Relaxed structures from a DFT study of C substituting for Si at the (110) twin boundary in MnP-type NiSi

They can include metastable forms and reference structures, such as a clean host or a free molecule. Learned potentials proposed many of the starting structures, and made any amorphous part.

A periodic cell (CNi72Si71), relaxed in r2SCAN with the first 24 atoms held:
144
Lattice="5.5689 6.1081 0 -5.5689 6.1081 0 0 0 25.0817" pbc="T T T"
Ni -0.311 5.533 0.007
Ni -0.311 11.641 0.007
Si -0.963 3.313 0.412
Si -0.963 9.421 0.412
Si -1.763 7.01 0.972
Si 3.806 7.011 0.972
Ni 0.387 1.621 1.335
Ni -2.457 4.832 1.305
Ni 3.112 4.832 1.305
Ni 0.387 7.729 1.335
Si -4.619 5.471 1.932
Si 0.95 5.47 1.932
Si -1.834 2.417 23.15
Si -1.834 8.524 23.15
Ni -2.398 4.675 23.747
Ni 3.171 4.675 23.747
Ni 0.327 1.778 23.777
Ni 0.327 7.886 23.777
Si 1.022 3.957 24.109
Si 1.022 10.065 24.109
Si -3.747 6.367 24.67
Si 1.822 6.367 24.67
Ni -3.096 8.587 25.075
Ni 2.473 8.587 25.075
Si 1.893 3.081 2.245
Si 1.891 9.189 2.245
Ni -0.344 3.761 2.739
Ni -0.346 9.87 2.737
Ni -3.11 6.899 2.869
Ni 2.456 6.9 2.87
Si -0.904 1.533 3.277
Si -0.9 7.643 3.283
Si -1.85 5.166 3.64
Si 3.715 5.166 3.641
Ni -2.441 2.939 4.208
Ni -5.224 5.922 4.169
Ni 0.345 5.921 4.174
Ni -2.438 9.048 4.209
Si 0.942 3.661 4.658
Si 0.94 9.767 4.656
Si -3.704 7.337 5.103
Si 1.854 7.341 5.109
Ni -0.338 1.959 5.543
Ni -3.12 5.082 5.582
Ni 2.448 5.081 5.592
Ni -0.335 8.066 5.56
Si -0.924 5.799 6.09
Si 4.644 5.803 6.082
Si -1.862 3.36 6.475
Si -1.854 9.468 6.474
Ni 0.337 4.075 6.958
Ni -2.436 7.198 7.029
Ni 3.118 7.198 7.017
Ni 0.345 10.19 6.953
Si 0.935 1.817 7.458
Si 0.903 7.953 7.523
Si -3.717 5.495 7.885
Si 1.833 5.501 7.882
Ni 5.235 6.21 8.348
Ni 2.453 3.237 8.38
Ni -0.352 6.239 8.363
Ni 2.438 9.351 8.396
Si -0.925 4 8.909
Si -0.904 10.065 8.902
Si -1.879 7.648 9.344
Si 3.698 7.626 9.267
Ni 0.325 2.263 9.678
Ni -2.422 5.427 9.807
Ni 3.145 5.388 9.786
Ni 0.257 8.328 9.912
Si 0.925 6.033 10.275
Si -4.662 6.087 10.306
Si 1.881 3.652 10.606
Si 1.883 9.801 10.616
Ni -0.3 4.315 11.237
Ni -3.194 7.518 11.226
Ni 2.418 7.518 11.198
Ni -0.302 10.42 11.215
Si -1.016 2.143 11.584
C -0.662 8.553 11.72
Si -1.843 5.841 12.116
Si 3.766 5.827 12.096
Ni 0.274 6.716 12.441
Ni -2.487 3.601 12.546
Ni -2.298 9.615 12.458
Ni 0.299 0.546 12.557
Si 1.042 2.75 12.909
Si 0.876 8.879 12.932
Si 1.781 5.175 13.42
Si -3.82 5.168 13.509
Ni -0.35 4.442 13.83
Ni -3.086 7.334 13.83
Ni 2.424 7.37 13.818
Ni -0.394 10.602 13.914
Si -0.925 6.707 14.424
Si 4.598 6.739 14.46
Si -1.881 2.997 14.764
Si -1.886 9.1 14.768
Ni 0.342 8.431 15.249
Ni 0.356 2.318 15.256
Ni -2.441 5.283 15.376
Ni 3.1 5.29 15.364
Si 0.909 4.554 15.772
Si 0.916 10.658 15.82
Si -3.704 7.02 16.158
Si 1.853 7.027 16.154
Ni 2.441 3.147 16.718
Ni -0.34 6.272 16.679
Ni 5.227 6.271 16.688
Ni 2.449 9.25 16.725
Si -0.931 2.421 17.177
Si -0.937 8.533 17.178
Si -1.856 4.86 17.615
Si 3.707 4.858 17.609
Ni 0.343 4.128 18.054
Ni -2.446 7.117 18.11
Ni 3.123 7.117 18.108
Ni 0.342 10.236 18.072
Si -4.644 6.4 18.603
Si 0.922 6.401 18.595
Si 1.865 2.734 18.993
Si 1.867 8.839 18.997
Ni -0.333 2.016 19.486
Ni -3.12 5.005 19.538
Ni 2.445 5.006 19.531
Ni -0.334 8.124 19.485
Si -0.919 4.276 19.977
Si -0.926 10.385 19.983
Si -1.843 6.71 20.419
Si 3.725 6.709 20.417
Ni -2.437 2.86 20.909
Ni -5.225 5.988 20.874
Ni 0.345 5.99 20.872
Ni -2.439 8.968 20.909
Si 0.932 2.108 21.437
Si 0.931 8.216 21.437
Si -3.686 4.583 21.803
Si 1.883 4.584 21.801
Ni -0.326 3.842 22.213
Ni -0.327 9.95 22.215
Ni -3.129 6.812 22.342
Ni 2.44 6.813 22.342
Si -0.892 6.134 22.837
Si 4.676 6.134 22.837

A periodic cell (CNi72Si71), relaxed in r2SCAN with the first 24 atoms held:
144
Lattice="5.5689 6.1081 0 -5.5689 6.1081 0 0 0 25.0817" pbc="T T T"
Ni -0.311 5.533 0.007
Ni -0.311 11.641 0.007
Si -0.963 3.313 0.412
Si -0.963 9.421 0.412
Si -1.763 7.01 0.972
Si 3.806 7.011 0.972
Ni 0.387 1.621 1.335
Ni -2.457 4.832 1.305
Ni 3.112 4.832 1.305
Ni 0.387 7.729 1.335
Si -4.619 5.471 1.932
Si 0.95 5.47 1.932
Si -1.834 2.417 23.15
Si -1.834 8.524 23.15
Ni -2.398 4.675 23.747
Ni 3.171 4.675 23.747
Ni 0.327 1.778 23.777
Ni 0.327 7.886 23.777
Si 1.022 3.957 24.109
Si 1.022 10.065 24.109
Si -3.747 6.367 24.67
Si 1.822 6.367 24.67
Ni -3.096 8.587 25.075
Ni 2.473 8.587 25.075
Si 1.889 3.08 2.243
Si 1.891 9.188 2.243
Ni -0.348 3.757 2.737
Ni -0.348 9.867 2.733
Ni -3.114 6.896 2.868
Ni 2.458 6.896 2.865
Si -0.902 1.528 3.279
Si -0.906 7.636 3.274
Si -1.861 5.157 3.642
Si 3.712 5.157 3.64
Ni -2.445 2.929 4.206
Ni -5.232 5.908 4.172
Ni 0.339 5.91 4.166
Ni -2.448 9.038 4.203
Si 0.929 3.651 4.663
Si 0.935 9.758 4.655
Si -3.723 7.328 5.1
Si 1.857 7.326 5.096
Ni -0.35 1.947 5.55
Ni -0.346 8.051 5.535
Ni -3.13 5.067 5.592
Ni 2.441 5.068 5.585
Si -0.933 5.779 6.077
Si 4.641 5.784 6.088
Si -1.877 3.344 6.483
Si -1.875 9.446 6.467
Ni 0.321 4.051 6.973
Ni -2.46 7.176 7.009
Ni 3.121 7.181 7.019
Ni 0.335 10.165 6.951
Si 0.924 7.897 7.444
Si 0.907 1.801 7.479
Si -3.731 5.47 7.909
Si 1.834 5.464 7.879
Ni -0.359 6.18 8.337
Ni 2.436 3.203 8.398
Ni 5.223 6.202 8.368
Ni 2.425 9.324 8.397
Si -0.937 3.945 8.935
Si -0.951 10.071 8.865
Si -1.9 7.579 9.269
Si 3.68 7.617 9.318
Ni 0.299 8.338 9.643
Ni 0.326 2.215 9.739
Ni -2.46 5.338 9.844
Ni 3.124 5.407 9.778
Si 0.849 6.047 10.297
Si -4.711 6.029 10.354
Si 1.89 3.646 10.649
Si 1.759 9.761 10.641
Ni -3.125 7.458 11.211
Ni 2.338 7.532 11.224
Ni -0.282 4.222 11.258
Ni -0.47 10.462 11.315
Si -0.961 8.163 11.546
C 3.245 4.906 11.615
Si -1.077 2.014 11.663
Si -1.75 5.781 12.153
Ni -2.481 3.608 12.533
Ni 0.398 0.589 12.554
Ni 0.384 6.655 12.561
Ni -2.438 9.463 12.658
Si 0.946 2.753 12.987
Si 0.931 8.942 12.996
Si 2.23 5.475 13.132
Si -3.781 5.215 13.517
Ni -0.305 4.496 13.839
Ni -3.051 7.371 13.9
Ni -0.354 10.607 13.937
Ni 2.432 7.55 13.986
Si 4.62 6.797 14.34
Si -0.864 6.729 14.481
Si -1.819 3.112 14.796
Si -1.852 9.134 14.85
Ni 0.366 2.391 15.291
Ni 3.134 5.351 15.276
Ni 0.355 8.484 15.33
Ni -2.429 5.362 15.416
Si 0.949 4.632 15.755
Si 0.929 10.718 15.832
Si 1.877 7.047 16.21
Si -3.708 7.084 16.194
Ni 2.444 3.216 16.742
Ni -0.32 6.324 16.724
Ni 5.233 6.337 16.666
Ni 2.461 9.302 16.739
Si -0.919 2.467 17.203
Si -0.945 8.576 17.228
Si -1.834 4.9 17.63
Si 3.721 4.929 17.581
Ni 0.359 4.169 18.066
Ni -2.443 7.149 18.143
Ni 3.143 7.166 18.144
Ni 0.35 10.275 18.078
Si -4.646 6.432 18.602
Si 0.947 6.437 18.619
Si 1.859 2.76 19.004
Si 1.864 8.874 19.007
Ni -0.331 2.043 19.509
Ni -3.119 5.026 19.541
Ni 2.459 5.026 19.527
Ni -0.33 8.145 19.507
Si -0.919 4.296 19.982
Si -0.924 10.405 19.98
Si -1.838 6.722 20.433
Si 3.733 6.724 20.434
Ni -2.434 2.877 20.915
Ni -5.221 6.003 20.877
Ni 0.351 6.001 20.878
Ni -2.434 8.982 20.911
Si 0.94 2.119 21.448
Si 0.938 8.227 21.45
Si -3.688 4.593 21.805
Si 1.886 4.592 21.801
Ni -0.326 3.849 22.215
Ni -0.328 9.958 22.215
Ni -3.129 6.818 22.348
Ni 2.44 6.818 22.349
Si -0.892 6.135 22.841
Si 4.676 6.136 22.84

A periodic cell (CNi72Si71), relaxed in r2SCAN with the first 24 atoms held:
144
Lattice="5.5689 6.1081 0 -5.5689 6.1081 0 0 0 25.0817" pbc="T T T"
Ni -0.311 5.533 0.007
Ni -0.311 11.641 0.007
Si -0.963 3.313 0.412
Si -0.963 9.421 0.412
Si -1.763 7.01 0.972
Si 3.806 7.011 0.972
Ni 0.387 1.621 1.335
Ni -2.457 4.832 1.305
Ni 3.112 4.832 1.305
Ni 0.387 7.729 1.335
Si -4.619 5.471 1.932
Si 0.95 5.47 1.932
Si -1.834 2.417 23.15
Si -1.834 8.524 23.15
Ni -2.398 4.675 23.747
Ni 3.171 4.675 23.747
Ni 0.327 1.778 23.777
Ni 0.327 7.886 23.777
Si 1.022 3.957 24.109
Si 1.022 10.065 24.109
Si -3.747 6.367 24.67
Si 1.822 6.367 24.67
Ni -3.096 8.587 25.075
Ni 2.473 8.587 25.075
Si 1.897 3.078 2.25
Si 1.892 9.188 2.245
Ni -0.339 3.753 2.741
Ni -0.341 9.864 2.746
Ni -3.107 6.896 2.868
Ni 2.462 6.894 2.868
Si -0.896 1.524 3.283
Si -0.898 7.637 3.284
Si -1.851 5.157 3.641
Si 3.714 5.157 3.65
Ni -2.437 2.93 4.205
Ni -5.221 5.906 4.175
Ni 0.352 5.911 4.168
Ni -2.437 9.039 4.218
Si 0.946 3.652 4.669
Si 0.94 9.753 4.671
Si -3.701 7.318 5.102
Si 1.873 7.321 5.103
Ni -0.326 1.942 5.554
Ni -3.115 5.054 5.595
Ni 2.458 5.062 5.609
Ni -0.337 8.057 5.558
Si -0.915 5.77 6.069
Si 4.658 5.77 6.093
Si -1.847 3.335 6.478
Si -1.881 9.444 6.517
Ni 0.356 4.057 6.972
Ni -2.43 7.175 7.012
Ni 3.142 7.166 7.029
Ni 0.331 10.15 6.996
Si 0.96 7.896 7.449
Si 0.947 1.813 7.48
Si -3.712 5.468 7.888
Si 1.883 5.452 7.951
Ni -0.329 6.186 8.314
Ni 5.247 6.208 8.354
Ni 2.477 9.312 8.398
Ni 2.438 3.209 8.483
Si -0.905 3.961 8.913
Si -0.945 10.108 8.95
Si -1.823 7.59 9.246
Si 3.687 7.521 9.289
Ni 0.364 8.363 9.649
Ni 0.437 2.335 9.76
Ni -2.413 5.377 9.796
Ni 2.943 5.12 10.027
Si -4.647 6.074 10.296
Si 0.844 6.096 10.286
C 1.8 3.483 10.556
Si 1.846 9.793 10.614
Ni -3.15 7.58 11.134
Ni 2.4 7.516 11.185
Ni -0.304 10.433 11.229
Ni -0.185 4.28 11.262
Si -1.005 8.266 11.533
Si -1.025 2.136 11.55
Si -1.804 5.828 12.079
Si 3.76 5.858 12.156
Ni 2.973 3.653 12.268
Ni 0.319 0.564 12.527
Ni -2.46 3.625 12.524
Ni 0.3 6.678 12.529
Si 0.945 2.785 12.934
Si 0.962 8.899 12.942
Si -3.796 5.197 13.493
Si 1.746 5.185 13.468
Ni -3.13 7.383 13.812
Ni 2.455 7.363 13.822
Ni -0.397 10.599 13.847
Ni -0.4 4.493 13.868
Si -0.978 6.758 14.447
Si 4.62 6.742 14.463
Si -1.928 9.156 14.689
Si -1.897 3.016 14.764
Ni 0.331 8.456 15.248
Ni 0.343 2.346 15.26
Ni -2.462 5.311 15.393
Ni 3.102 5.31 15.376
Si 0.9 4.579 15.79
Si 0.899 10.679 15.794
Si -3.721 7.044 16.162
Si 1.844 7.051 16.158
Ni 2.437 3.165 16.702
Ni -0.354 6.299 16.683
Ni 5.219 6.292 16.692
Ni 2.436 9.273 16.726
Si -0.947 2.44 17.184
Si -0.949 8.556 17.169
Si -1.863 4.876 17.621
Si 3.699 4.874 17.612
Ni 0.337 4.144 18.053
Ni -2.452 7.138 18.106
Ni 3.114 7.133 18.113
Ni 0.334 10.253 18.059
Si -4.65 6.416 18.605
Si 0.915 6.416 18.6
Si 1.86 2.751 18.988
Si 1.857 8.858 18.995
Ni -0.339 2.03 19.489
Ni -3.128 5.02 19.539
Ni 2.439 5.019 19.534
Ni -0.341 8.139 19.483
Si -0.927 4.287 19.978
Si -0.929 10.396 19.977
Si -1.845 6.72 20.418
Si 3.722 6.719 20.419
Ni -2.442 2.868 20.909
Ni -5.228 5.997 20.874
Ni 0.341 5.998 20.874
Ni -2.442 8.977 20.906
Si 0.931 2.114 21.437
Si 0.929 8.222 21.436
Si -3.691 4.588 21.803
Si 1.879 4.589 21.802
Ni -0.329 3.846 22.212
Ni -0.33 9.955 22.212
Ni -3.131 6.816 22.34
Ni 2.437 6.817 22.342
Si -0.895 6.137 22.837
Si 4.674 6.137 22.838

A periodic cell (CNi72Si71), relaxed in r2SCAN with the first 24 atoms held:
144
Lattice="5.5689 6.1081 0 -5.5689 6.1081 0 0 0 25.0817" pbc="T T T"
Ni -0.311 5.533 0.007
Ni -0.311 11.641 0.007
Si -0.963 3.313 0.412
Si -0.963 9.421 0.412
Si -1.763 7.01 0.972
Si 3.806 7.011 0.972
Ni 0.387 1.621 1.335
Ni -2.457 4.832 1.305
Ni 3.112 4.832 1.305
Ni 0.387 7.729 1.335
Si -4.619 5.471 1.932
Si 0.95 5.47 1.932
Si -1.834 2.417 23.15
Si -1.834 8.524 23.15
Ni -2.398 4.675 23.747
Ni 3.171 4.675 23.747
Ni 0.327 1.778 23.777
Ni 0.327 7.886 23.777
Si 1.022 3.957 24.109
Si 1.022 10.065 24.109
Si -3.747 6.367 24.67
Si 1.822 6.367 24.67
Ni -3.096 8.587 25.075
Ni 2.473 8.587 25.075
Si 1.896 3.078 2.247
Si 1.891 9.189 2.24
Ni -0.341 3.757 2.743
Ni -0.348 9.867 2.736
Ni -3.111 6.894 2.875
Ni 2.458 6.896 2.866
Si -0.899 1.523 3.275
Si -0.905 7.64 3.281
Si -1.853 5.157 3.642
Si 3.708 5.157 3.647
Ni -2.439 2.928 4.199
Ni -5.225 5.912 4.177
Ni 0.338 5.916 4.175
Ni -2.443 9.04 4.218
Si 0.94 9.756 4.65
Si 0.942 3.653 4.664
Si -3.686 7.321 5.122
Si 1.854 7.331 5.098
Ni -0.33 1.944 5.537
Ni -0.35 8.06 5.548
Ni -3.123 5.07 5.585
Ni 2.435 5.066 5.605
Si -0.922 5.795 6.105
Si 4.619 5.779 6.069
Si -1.846 3.354 6.457
Si -1.896 9.438 6.516
Ni 0.318 10.165 6.934
Ni 0.349 4.066 6.982
Ni 3.104 7.179 7.016
Ni -2.438 7.17 7.104
Si 0.926 1.808 7.453
Si 0.927 7.935 7.456
Si -3.794 5.481 7.858
Si 1.824 5.46 7.904
Ni 5.186 6.225 8.319
Ni 2.449 9.373 8.346
Ni -0.445 6.37 8.43
Ni 2.559 3.018 8.54
Si -0.947 4.037 8.886
Si -0.912 10.117 8.905
C -1.955 7.414 9.126
Si 3.678 7.657 9.261
Ni 0.306 2.295 9.642
Ni -2.437 5.505 9.707
Ni 0.393 8.441 9.669
Ni 3.123 5.418 9.778
Si -4.686 6.126 10.263
Si 0.9 6.137 10.292
Si 1.795 3.758 10.617
Si 1.882 9.858 10.579
Ni -3.021 7.63 10.803
Ni -0.344 4.387 11.216
Ni 2.423 7.571 11.211
Ni -0.305 10.455 11.199
Si -1.002 2.188 11.549
Si -0.977 8.284 11.475
Si -1.865 5.936 12.062
Si 3.768 5.863 12.107
Ni 0.334 0.61 12.507
Ni 3.096 3.63 12.486
Ni -2.464 3.664 12.51
Ni 0.311 6.698 12.521
Si 0.977 8.908 12.943
Si 0.959 2.829 12.953
Si -3.796 5.224 13.495
Si 1.771 5.219 13.486
Ni -3.099 7.4 13.763
Ni 2.474 7.389 13.833
Ni -0.38 10.598 13.842
Ni -0.373 4.502 13.879
Si 4.637 6.743 14.446
Si -0.958 6.758 14.434
Si -1.886 9.134 14.743
Si -1.882 3.038 14.758
Ni 0.36 2.344 15.259
Ni 0.351 8.453 15.262
Ni -2.443 5.319 15.391
Ni 3.124 5.316 15.378
Si 0.921 4.574 15.801
Si 0.917 10.684 15.785
Si -3.703 7.047 16.156
Si 1.862 7.046 16.159
Ni 2.45 3.162 16.718
Ni -0.338 6.297 16.684
Ni 5.233 6.296 16.684
Ni 2.449 9.27 16.725
Si -0.934 2.444 17.178
Si -0.938 8.552 17.177
Si -1.851 4.874 17.618
Si 3.716 4.876 17.613
Ni 0.348 4.144 18.061
Ni -2.441 7.131 18.112
Ni 3.127 7.134 18.108
Ni 0.347 10.252 18.054
Si -4.641 6.415 18.601
Si 0.927 6.415 18.602
Si 1.869 2.747 18.992
Si 1.867 8.855 18.994
Ni -0.331 2.027 19.487
Ni -3.12 5.018 19.535
Ni 2.45 5.019 19.535
Ni -0.331 8.135 19.487
Si -0.92 4.285 19.98
Si -0.919 10.394 19.975
Si -1.839 6.718 20.42
Si 3.73 6.719 20.419
Ni -2.436 2.868 20.909
Ni -5.221 5.996 20.873
Ni 0.347 5.995 20.876
Ni -2.435 8.975 20.907
Si 0.936 2.113 21.436
Si 0.935 8.221 21.437
Si -3.687 4.587 21.802
Si 1.883 4.587 21.802
Ni -0.326 3.845 22.214
Ni -0.326 9.953 22.211
Ni -3.128 6.815 22.341
Ni 2.441 6.815 22.34
Si -0.893 6.135 22.838
Si 4.678 6.135 22.837

A periodic cell (CNi72Si71), relaxed in r2SCAN with the first 24 atoms held:
144
Lattice="5.5689 6.1081 0 -5.5689 6.1081 0 0 0 25.0817" pbc="T T T"
Ni -0.311 5.533 0.007
Ni -0.311 11.641 0.007
Si -0.963 3.313 0.412
Si -0.963 9.421 0.412
Si -1.763 7.01 0.972
Si 3.806 7.011 0.972
Ni 0.387 1.621 1.335
Ni -2.457 4.832 1.305
Ni 3.112 4.832 1.305
Ni 0.387 7.729 1.335
Si -4.619 5.471 1.932
Si 0.95 5.47 1.932
Si -1.834 2.417 23.15
Si -1.834 8.524 23.15
Ni -2.398 4.675 23.747
Ni 3.171 4.675 23.747
Ni 0.327 1.778 23.777
Ni 0.327 7.886 23.777
Si 1.022 3.957 24.109
Si 1.022 10.065 24.109
Si -3.747 6.367 24.67
Si 1.822 6.367 24.67
Ni -3.096 8.587 25.075
Ni 2.473 8.587 25.075
Si 1.893 3.079 2.244
Si 1.893 9.188 2.246
Ni -0.344 3.761 2.74
Ni -0.343 9.866 2.736
Ni -3.108 6.894 2.873
Ni 2.456 6.896 2.873
Si -0.902 1.531 3.278
Si -0.898 7.636 3.283
Si 3.718 5.159 3.636
Si -1.849 5.163 3.652
Ni -2.442 2.938 4.21
Ni -5.222 5.915 4.168
Ni 0.34 5.91 4.186
Ni -2.439 9.041 4.206
Si 0.942 3.652 4.66
Si 0.936 9.766 4.669
Si -3.707 7.333 5.106
Si 1.85 7.337 5.101
Ni -0.337 1.951 5.542
Ni -3.114 5.079 5.596
Ni 2.448 5.075 5.582
Ni -0.342 8.052 5.559
Si 4.646 5.781 6.077
Si -0.891 5.811 6.159
Si -1.857 3.358 6.467
Si -1.87 9.452 6.478
Ni 0.347 4.078 6.975
Ni -2.442 7.182 7.036
Ni 3.123 7.185 6.999
Ni 0.323 10.165 6.973
Si 0.923 1.818 7.467
Si 0.895 7.871 7.491
Si -3.746 5.487 7.889
Si 1.866 5.484 7.887
Ni 5.21 6.223 8.34
Ni 2.436 3.237 8.403
Ni 2.415 9.333 8.362
Ni -0.198 6.146 8.64
Si -0.991 3.968 8.863
Si -0.948 10.119 8.919
Si -1.865 7.62 9.281
Si 3.687 7.642 9.251
Ni 0.315 2.295 9.685
Ni 0.305 8.408 9.669
Ni -2.465 5.422 9.807
Ni 3.098 5.425 9.794
Si -4.676 6.097 10.286
C 1.091 5.925 10.37
Si 1.775 3.815 10.608
Si 1.827 9.793 10.586
Ni -0.327 4.526 11.054
Ni 2.302 7.407 11.089
Ni -3.212 7.604 11.19
Ni -0.329 10.459 11.233
Si -1.049 2.223 11.542
Si -1.043 8.281 11.549
Si -1.857 5.903 12.1
Si 3.742 5.876 12.129
Ni 0.308 6.653 12.446
Ni 0.295 0.604 12.515
Ni -2.485 3.661 12.486
Ni 3.084 3.653 12.51
Si 0.976 2.785 12.946
Si 0.956 8.875 12.912
Si -3.828 5.213 13.484
Si 1.749 5.209 13.496
Ni -0.385 4.47 13.824
Ni -3.091 7.374 13.813
Ni 2.45 7.376 13.8
Ni -0.391 10.585 13.849
Si -0.91 6.731 14.417
Si 4.612 6.743 14.454
Si -1.896 3.017 14.737
Si -1.885 9.123 14.761
Ni 0.35 2.337 15.255
Ni 0.352 8.45 15.254
Ni -2.447 5.31 15.359
Ni 3.111 5.302 15.38
Si 0.9 4.564 15.788
Si 0.909 10.679 15.787
Si -3.708 7.037 16.151
Si 1.857 7.041 16.154
Ni 2.442 3.158 16.72
Ni -0.342 6.289 16.675
Ni 5.227 6.288 16.687
Ni 2.444 9.27 16.712
Si -0.941 2.44 17.172
Si -0.938 8.545 17.175
Si -1.86 4.874 17.605
Si 3.709 4.871 17.614
Ni 0.341 4.14 18.057
Ni -2.446 7.129 18.105
Ni 3.122 7.131 18.107
Ni 0.342 10.249 18.055
Si -4.645 6.412 18.6
Si 0.921 6.412 18.596
Si 1.864 2.743 18.993
Si 1.864 8.853 18.989
Ni -0.335 2.026 19.483
Ni -3.123 5.015 19.53
Ni 2.445 5.016 19.533
Ni -0.335 8.136 19.485
Si -0.925 4.285 19.975
Si -0.924 10.393 19.977
Si -1.844 6.718 20.416
Si 3.726 6.717 20.417
Ni -2.439 2.866 20.905
Ni -5.225 5.995 20.873
Ni 0.344 5.994 20.871
Ni -2.439 8.975 20.909
Si 0.932 2.112 21.435
Si 0.933 8.22 21.435
Si -3.687 4.587 21.8
Si 1.881 4.588 21.802
Ni -0.328 3.845 22.211
Ni -0.327 9.952 22.212
Ni -3.13 6.815 22.341
Ni 2.439 6.816 22.34
Si -0.893 6.135 22.835
Si 4.676 6.136 22.837

A periodic cell (CNi72Si71), relaxed in r2SCAN with the first 24 atoms held:
144
Lattice="5.5689 6.1081 0 -5.5689 6.1081 0 0 0 25.0817" pbc="T T T"
Ni -0.311 5.533 0.007
Ni -0.311 11.641 0.007
Si -0.963 3.313 0.412
Si -0.963 9.421 0.412
Si -1.763 7.01 0.972
Si 3.806 7.011 0.972
Ni 0.387 1.621 1.335
Ni -2.457 4.832 1.305
Ni 3.112 4.832 1.305
Ni 0.387 7.729 1.335
Si -4.619 5.471 1.932
Si 0.95 5.47 1.932
Si -1.834 2.417 23.15
Si -1.834 8.524 23.15
Ni -2.398 4.675 23.747
Ni 3.171 4.675 23.747
Ni 0.327 1.778 23.777
Ni 0.327 7.886 23.777
Si 1.022 3.957 24.109
Si 1.022 10.065 24.109
Si -3.747 6.367 24.67
Si 1.822 6.367 24.67
Ni -3.096 8.587 25.075
Ni 2.473 8.587 25.075
Si 1.896 3.076 2.244
Si 1.897 9.184 2.244
Ni -0.339 3.75 2.738
Ni -0.339 9.858 2.736
Ni -3.105 6.887 2.869
Ni 2.464 6.887 2.868
Si -0.894 1.518 3.28
Si -0.895 7.625 3.278
Si -1.85 5.148 3.643
Si 3.716 5.147 3.643
Ni -2.435 2.92 4.205
Ni -5.221 5.896 4.172
Ni 0.35 5.897 4.172
Ni -2.438 9.026 4.203
Si 0.942 3.636 4.665
Si 0.945 9.743 4.659
Si -3.702 7.309 5.102
Si 1.875 7.308 5.102
Ni -0.333 1.926 5.548
Ni -0.331 8.033 5.538
Ni -3.112 5.048 5.592
Ni 2.456 5.048 5.595
Si -0.907 5.759 6.093
Si 4.657 5.76 6.091
Si -1.854 3.321 6.479
Si -1.861 9.421 6.471
Ni 0.346 4.03 6.975
Ni -2.441 7.145 7.016
Ni 3.134 7.15 7.027
Ni 0.343 10.134 6.96
Si 0.919 1.77 7.477
Si 0.932 7.868 7.455
Si -3.713 5.434 7.895
Si 1.866 5.436 7.91
Ni 2.445 3.171 8.388
Ni -0.321 6.155 8.368
Ni 5.231 6.168 8.366
Ni 2.452 9.28 8.386
Si -0.915 3.91 8.928
Si -0.937 10.046 8.89
Si 3.676 7.55 9.331
Si -1.881 7.555 9.275
Ni 0.335 2.177 9.733
Ni 0.32 8.322 9.671
Ni -2.417 5.327 9.814
Ni 3.135 5.336 9.807
Si -4.641 6.013 10.296
Si 0.925 5.993 10.339
Si 1.864 3.62 10.636
Si 1.843 9.736 10.605
Ni -3.129 7.434 11.237
Ni 2.343 7.529 11.248
Ni -0.353 10.39 11.222
Ni -0.312 4.201 11.255
Si -1.067 2.036 11.629
Si -0.97 8.148 11.56
Si -1.731 5.759 12.143
C 4.233 5.412 12.331
Ni 3.167 3.505 12.512
Ni -2.49 3.582 12.541
Ni 0.28 0.504 12.554
Ni 0.417 6.638 12.566
Si 0.984 2.853 12.949
Si 2.483 5.623 12.963
Si 0.954 8.91 12.987
Si -3.743 5.228 13.528
Ni -0.401 4.514 13.844
Ni -3.097 7.415 13.856
Ni -0.385 10.609 13.862
Ni 2.396 7.568 14.079
Si 4.596 6.845 14.438
Si -0.885 6.75 14.469
Si -1.852 3.145 14.814
Si -1.905 9.164 14.795
Ni 0.361 2.443 15.274
Ni 3.105 5.392 15.344
Ni 0.317 8.528 15.318
Ni -2.453 5.402 15.44
Si 0.915 4.682 15.723
Si 0.909 10.751 15.829
Si -3.728 7.128 16.187
Si 1.816 7.07 16.247
Ni 2.425 3.259 16.717
Ni -0.359 6.359 16.733
Ni 5.227 6.365 16.687
Ni 2.437 9.32 16.743
Si -0.932 2.49 17.203
Si -0.974 8.614 17.217
Si -1.854 4.916 17.641
Si 3.709 4.95 17.599
Ni 0.341 4.192 18.056
Ni -2.457 7.177 18.135
Ni 3.128 7.187 18.148
Ni 0.335 10.293 18.079
Si -4.65 6.455 18.61
Si 0.924 6.453 18.626
Si 1.848 2.789 18.992
Si 1.849 8.893 19.011
Ni -0.34 2.062 19.512
Ni -3.131 5.044 19.548
Ni 2.443 5.047 19.537
Ni -0.343 8.166 19.507
Si -0.928 4.313 19.982
Si -0.938 10.423 19.982
Si -1.845 6.738 20.431
Si 3.727 6.74 20.436
Ni -2.442 2.89 20.916
Ni -5.228 6.014 20.879
Ni 0.342 6.014 20.884
Ni -2.443 8.994 20.907
Si 0.937 2.129 21.445
Si 0.933 8.237 21.45
Si -3.697 4.601 21.809
Si 1.877 4.6 21.805
Ni -0.332 3.855 22.214
Ni -0.334 9.964 22.213
Ni -3.135 6.825 22.347
Ni 2.433 6.824 22.35
Si -0.898 6.14 22.843
Si 4.672 6.14 22.842
